Relaxed structures: Fm-3m RbCl(110) on P-4m2 HgCdTe2(100) [zincblende (110)]

1 cell of RbCl(110) on 1 of HgCdTe2(100), with [1-10] along [010]; the film is strained by +0.0% and −0.5% in the plane and +0.4% along its normal. The learned potential PET-MAD placed the film on the substrate, for up to three pairs of terminations. DFT then relaxed up to 6 Å on each side of the interface, with the rest of the substrate held and the rest of the film rigid, and the same atoms of each slab alone.

The interface (5 Cd, 8 Cl, 5 Hg, 8 Rb and 10 Te atoms), relaxed in r2SCAN+rVV10:
36
Lattice="4.6089 0 0 0 6.5552 0 0 0 53.76" pbc="T T F"
Te 2.302 4.779 7.063
Hg 4.608 6.106 7.861
Cd 2.307 3.359 9.503
Te 0.002 1.704 9.605
Hg 0 0 11.885
Te 2.304 4.909 11.885
Te 0 1.646 14.19
Cd 2.304 3.278 14.19
Hg 0 0 16.494
Te 2.304 4.909 16.494
Te 0 1.646 18.798
Cd 2.304 3.278 18.798
Hg 0 0 21.103
Te 2.304 4.909 21.103
Te 0 1.646 23.407
Cd 2.304 3.278 23.407
Hg 0.016 0.039 25.727
Te 2.318 4.926 25.705
Cd 2.312 3.116 27.821
Te 0.009 1.541 28.072
Cl 2.318 3.866 30.416
Rb 2.319 0.467 30.592
Cl 0.022 0.471 32.841
Rb 0.013 3.751 32.751
Rb 2.325 0.453 35.131
Cl 2.325 3.73 35.131
Cl 0.02 0.453 37.458
Rb 0.02 3.73 37.458
Rb 2.325 0.453 39.785
Cl 2.325 3.73 39.785
Cl 0.02 0.453 42.112
Rb 0.02 3.73 42.112
Rb 2.33 0.457 44.466
Cl 2.322 3.734 44.496
Cl 0.029 0.451 46.697
Rb 0.014 3.729 46.692

The strained slab of Fm-3m RbCl(110) alone (8 Cl and 8 Rb atoms), relaxed in r2SCAN+rVV10:
16
Lattice="4.6089 0 0 0 6.5552 0 0 0 30.24" pbc="T T F"
Cl 2.328 3.708 7.037
Rb 2.33 0.427 7.067
Cl 0.024 0.441 9.266
Rb 0.02 3.727 9.271
Rb 2.325 0.453 11.636
Cl 2.325 3.73 11.636
Cl 0.02 0.453 13.964
Rb 0.02 3.73 13.964
Rb 2.325 0.453 16.291
Cl 2.325 3.73 16.291
Cl 0.02 0.453 18.618
Rb 0.02 3.73 18.618
Rb 2.33 0.457 20.971
Cl 2.322 3.734 21.002
Cl 0.029 0.451 23.203
Rb 0.014 3.729 23.197

The interface (5 Cd, 8 Cl, 5 Hg, 8 Rb and 10 Te atoms), relaxed in r2SCAN+rVV10:
36
Lattice="4.6089 0 0 0 6.5552 0 0 0 53.76" pbc="T T F"
Te 0.003 1.51 7.014
Cd 2.307 2.846 7.834
Hg 0.003 0.12 9.437
Te 2.305 4.975 9.605
Te 0 1.646 11.859
Cd 2.304 3.278 11.859
Hg 0 0 14.164
Te 2.304 4.909 14.164
Te 0 1.646 16.468
Cd 2.304 3.278 16.468
Hg 0 0 18.773
Te 2.304 4.909 18.773
Te 0 1.646 21.077
Cd 2.304 3.278 21.077
Hg 0 0 23.381
Te 2.304 4.909 23.381
Te 4.601 1.674 25.672
Cd 2.297 3.311 25.709
Hg 4.591 6.284 27.647
Te 2.287 4.789 28.064
Cl 4.587 0.541 30.473
Rb 4.589 3.732 30.665
Rb 2.282 0.467 32.782
Cl 2.284 3.75 32.888
Cl 4.586 0.471 35.175
Rb 4.586 3.748 35.175
Rb 2.282 0.471 37.502
Cl 2.282 3.748 37.502
Cl 4.586 0.471 39.83
Rb 4.586 3.748 39.83
Rb 2.282 0.471 42.157
Cl 2.282 3.748 42.157
Cl 4.583 0.474 44.54
Rb 4.592 3.753 44.51
Rb 2.276 0.47 46.736
Cl 2.291 3.746 46.742
